Relaxed structures: P-3m1 SnS2(0001) on R-3m Sr3P2O8(0001)

7 cells of SnS2(0001) on 3 of Sr3P2O8(0001), with [5-4-10] along [10-10]; the film is strained by −4.2% and −4.2% in the plane and +4.1% along its normal. The learned potential PET-MAD placed the film on the substrate, for up to three pairs of terminations. DFT then relaxed up to 6 Å on each side of the interface, with the rest of the substrate held and the rest of the film rigid, and the same atoms of each slab alone.

The interface (72 O, 18 P, 56 S, 28 Sn and 27 Sr atoms), relaxed in r2SCAN+rVV10:
201
Lattice="0 9.2895 0 -8.0449 -4.6447 0 0 0 56" pbc="T T F"
Sr -5.362 -0.001 6.83
Sr -8.043 4.644 6.83
Sr -2.68 4.644 6.83
O -6.611 -2.363 7.201
O -2.692 0.104 7.192
O -6.789 2.265 7.204
O -3.929 2.281 7.201
O -1.425 2.265 7.204
O -5.374 4.748 7.192
O -0.011 4.748 7.192
O -4.107 6.91 7.204
O -1.247 6.926 7.201
P -2.682 1.547 7.736
P -5.364 6.192 7.736
P -0.001 6.192 7.736
Sr -8.043 -1.543 9.142
Sr -2.68 -1.542 9.142
O -5.365 -0.006 9.137
Sr -5.361 3.102 9.142
O -2.683 4.639 9.137
O -0.002 9.284 9.137
O -2.684 1.536 9.277
O -5.366 6.18 9.277
O -0.003 6.18 9.277
P -5.364 -0.001 10.67
P -0.001 -0.001 10.67
P -2.682 4.644 10.67
O -8.043 -3.187 11.177
O -6.628 -0.726 11.181
O -4.103 -0.731 11.181
O -1.265 -0.727 11.181
O -5.362 1.458 11.177
O -6.785 3.913 11.181
O -3.946 3.918 11.181
O -1.422 3.913 11.181
O -2.68 6.102 11.177
Sr -5.363 -3.096 11.704
Sr -2.682 1.548 11.704
Sr 0 6.193 11.704
Sr -2.682 -1.548 13.256
Sr -5.363 3.096 13.256
Sr 0 3.097 13.256
O -6.787 -3.918 13.796
O -5.363 -1.452 13.796
O -6.621 0.726 13.796
O -4.105 0.726 13.796
O -1.258 0.726 13.796
O -2.682 3.192 13.796
O -3.94 5.371 13.796
O -1.424 5.371 13.796
O 0 7.837 13.796
P -5.363 0 14.322
P 0 0 14.322
P -2.682 4.645 14.322
O -2.682 -1.548 15.69
O -5.363 3.096 15.69
O 0 3.097 15.69
Sr -5.363 -3.096 15.77
Sr -2.682 1.548 15.77
Sr 0 6.193 15.77
O -5.363 0 15.851
O 0 0 15.851
O -2.682 4.645 15.851
P -2.682 -1.548 17.219
P -5.363 3.096 17.219
P 0 3.097 17.219
O -6.787 -2.275 17.745
O -3.94 -2.274 17.745
O -2.682 -0.096 17.745
O -6.621 2.37 17.745
O -4.105 2.37 17.745
O -1.258 2.37 17.745
O -5.363 4.549 17.745
O 0 4.549 17.745
O -1.424 7.015 17.745
Sr -5.363 0 18.284
Sr 0 0 18.284
Sr -2.682 4.645 18.284
Sr -5.363 -3.096 19.837
Sr -2.682 1.548 19.837
Sr 0 6.193 19.837
O -6.781 -0.82 20.371
O -3.946 -0.82 20.362
O -1.42 -0.819 20.37
O -5.365 1.638 20.364
O 0 1.637 20.356
O -6.626 3.825 20.358
O -4.101 3.826 20.377
O -1.264 3.825 20.362
O -2.681 6.282 20.357
P -2.684 -1.551 20.87
P -5.366 3.095 20.875
P -0.002 3.095 20.87
O -2.736 1.543 22.271
O -5.358 6.187 22.281
O -0.005 6.162 22.281
Sr -5.354 0.013 22.401
O -5.387 3.092 22.409
O -0.01 3.08 22.403
Sr -8.023 4.646 22.386
Sr -2.674 4.66 22.402
O -2.691 7.728 22.404
P -2.687 1.552 23.811
P -5.359 6.189 23.823
P -0.003 6.189 23.823
O -1.425 0.821 24.312
O -8.044 3 24.332
O -2.663 2.998 24.345
O -6.619 -3.819 24.351
O -5.359 -1.653 24.359
O -6.795 0.827 24.369
O -3.929 0.835 24.384
O -4.115 5.46 24.366
O -1.257 5.48 24.371
Sr -8.04 -1.566 24.711
Sr -2.672 -1.527 24.713
Sr -5.375 3.096 24.727
S -6.287 -3.266 27.652
S -5.146 0.037 27.67
S -1.714 0.705 27.656
S -7.44 2.679 27.658
S -3.994 3.359 27.691
S -0.553 4.026 27.707
S -2.844 6.668 27.708
Sn -7.826 4.686 29.145
Sn -6.664 -1.292 29.202
Sn -3.236 -0.614 29.207
Sn -5.533 2.023 29.2
Sn -2.075 2.677 29.21
Sn -4.4 5.343 29.205
Sn -0.923 6.025 29.219
S -4.756 -1.956 30.725
S -7.062 0.696 30.724
S -3.617 1.371 30.727
S -0.158 2.013 30.704
S -5.932 4.02 30.706
S -2.468 4.681 30.701
S -1.303 8.018 30.705
S -6.295 -3.281 33.77
S -5.146 0.037 33.77
S -1.698 0.7 33.77
S -7.444 2.691 33.77
S -3.996 3.354 33.77
S -0.548 4.018 33.77
S -2.847 6.672 33.77
Sn -6.677 -1.291 35.29
Sn -3.229 -0.627 35.29
Sn -5.528 2.027 35.29
Sn -2.08 2.69 35.29
Sn -7.827 4.681 35.29
Sn -4.379 5.344 35.29
Sn -0.931 6.008 35.29
S -4.76 -1.955 36.809
S -7.059 0.699 36.809
S -3.611 1.362 36.809
S -0.163 2.026 36.809
S -5.909 4.016 36.809
S -2.461 4.68 36.809
S -1.312 7.997 36.809
S -6.295 -3.281 39.94
S -5.146 0.037 39.94
S -1.698 0.7 39.94
S -7.444 2.691 39.94
S -3.996 3.354 39.94
S -0.548 4.018 39.94
S -2.847 6.672 39.94
Sn -6.677 -1.291 41.46
Sn -3.229 -0.627 41.46
Sn -5.528 2.027 41.46
Sn -2.08 2.69 41.46
Sn -7.827 4.681 41.46
Sn -4.379 5.344 41.46
Sn -0.931 6.008 41.46
S -4.76 -1.955 42.979
S -7.059 0.699 42.979
S -3.611 1.362 42.979
S -0.163 2.026 42.979
S -5.909 4.016 42.979
S -2.461 4.68 42.979
S -1.312 7.997 42.979
S -6.288 -3.287 46.124
S -5.138 0.03 46.124
S -1.69 0.694 46.124
S -7.437 2.685 46.124
S -3.989 3.348 46.124
S -0.541 4.012 46.124
S -2.84 6.666 46.124
Sn -6.671 -1.299 47.644
Sn -3.223 -0.635 47.644
Sn -5.522 2.019 47.644
Sn -2.074 2.682 47.644
Sn -7.82 4.673 47.644
Sn -4.372 5.336 47.644
Sn -0.925 6 47.644
S -4.753 -1.963 49.162
S -7.052 0.691 49.162
S -3.604 1.354 49.162
S -0.156 2.018 49.162
S -5.903 4.008 49.162
S -2.455 4.672 49.162
S -1.306 7.99 49.162

The strained slab of P-3m1 SnS2(0001) alone (56 S and 28 Sn atoms), relaxed in r2SCAN+rVV10:
84
Lattice="0 9.2895 0 -8.0449 -4.6447 0 0 0 34.56" pbc="T T F"
S -6.292 -3.281 6.534
S -5.143 0.037 6.535
S -1.695 0.699 6.535
S -7.441 2.691 6.534
S -3.994 3.354 6.535
S -0.546 4.018 6.535
S -2.845 6.671 6.533
Sn -6.675 -1.29 8.055
Sn -3.228 -0.627 8.054
Sn -5.526 2.027 8.054
Sn -2.078 2.69 8.054
Sn -7.824 4.681 8.054
Sn -4.377 5.345 8.054
Sn -0.93 6.009 8.053
S -4.763 -1.956 9.572
S -7.063 0.7 9.572
S -3.615 1.361 9.572
S -0.165 2.026 9.574
S -5.911 4.015 9.573
S -2.463 4.679 9.572
S -1.315 7.997 9.573
S -6.303 -3.285 12.634
S -5.154 0.032 12.634
S -1.706 0.696 12.634
S -7.452 2.687 12.634
S -4.004 3.35 12.634
S -0.556 4.013 12.634
S -2.855 6.668 12.634
Sn -6.685 -1.296 14.155
Sn -3.237 -0.632 14.155
Sn -5.536 2.022 14.155
Sn -2.088 2.686 14.155
Sn -7.835 4.676 14.155
Sn -4.387 5.34 14.155
Sn -0.939 6.003 14.155
S -4.768 -1.96 15.674
S -7.066 0.694 15.674
S -3.619 1.358 15.674
S -0.171 2.021 15.674
S -5.917 4.012 15.674
S -2.469 4.675 15.674
S -1.32 7.993 15.674
S -6.303 -3.285 18.804
S -5.154 0.032 18.804
S -1.706 0.696 18.804
S -7.452 2.687 18.804
S -4.004 3.35 18.804
S -0.556 4.013 18.804
S -2.855 6.668 18.804
Sn -6.685 -1.296 20.325
Sn -3.237 -0.632 20.325
Sn -5.536 2.022 20.325
Sn -2.088 2.686 20.325
Sn -7.835 4.676 20.325
Sn -4.387 5.34 20.325
Sn -0.939 6.003 20.325
S -4.768 -1.96 21.844
S -7.066 0.694 21.844
S -3.619 1.358 21.844
S -0.171 2.021 21.844
S -5.917 4.012 21.844
S -2.469 4.675 21.844
S -1.32 7.993 21.844
S -6.295 -3.292 24.989
S -5.146 0.026 24.989
S -1.698 0.69 24.989
S -7.445 2.68 24.989
S -3.997 3.344 24.989
S -0.549 4.007 24.989
S -2.848 6.661 24.989
Sn -6.679 -1.303 26.508
Sn -3.231 -0.64 26.508
Sn -5.53 2.014 26.508
Sn -2.082 2.678 26.508
Sn -7.828 4.668 26.508
Sn -4.38 5.332 26.508
Sn -0.932 5.995 26.508
S -4.761 -1.968 28.027
S -7.06 0.686 28.027
S -3.612 1.35 28.027
S -0.164 2.013 28.027
S -5.911 4.004 28.027
S -2.463 4.667 28.027
S -1.313 7.985 28.027
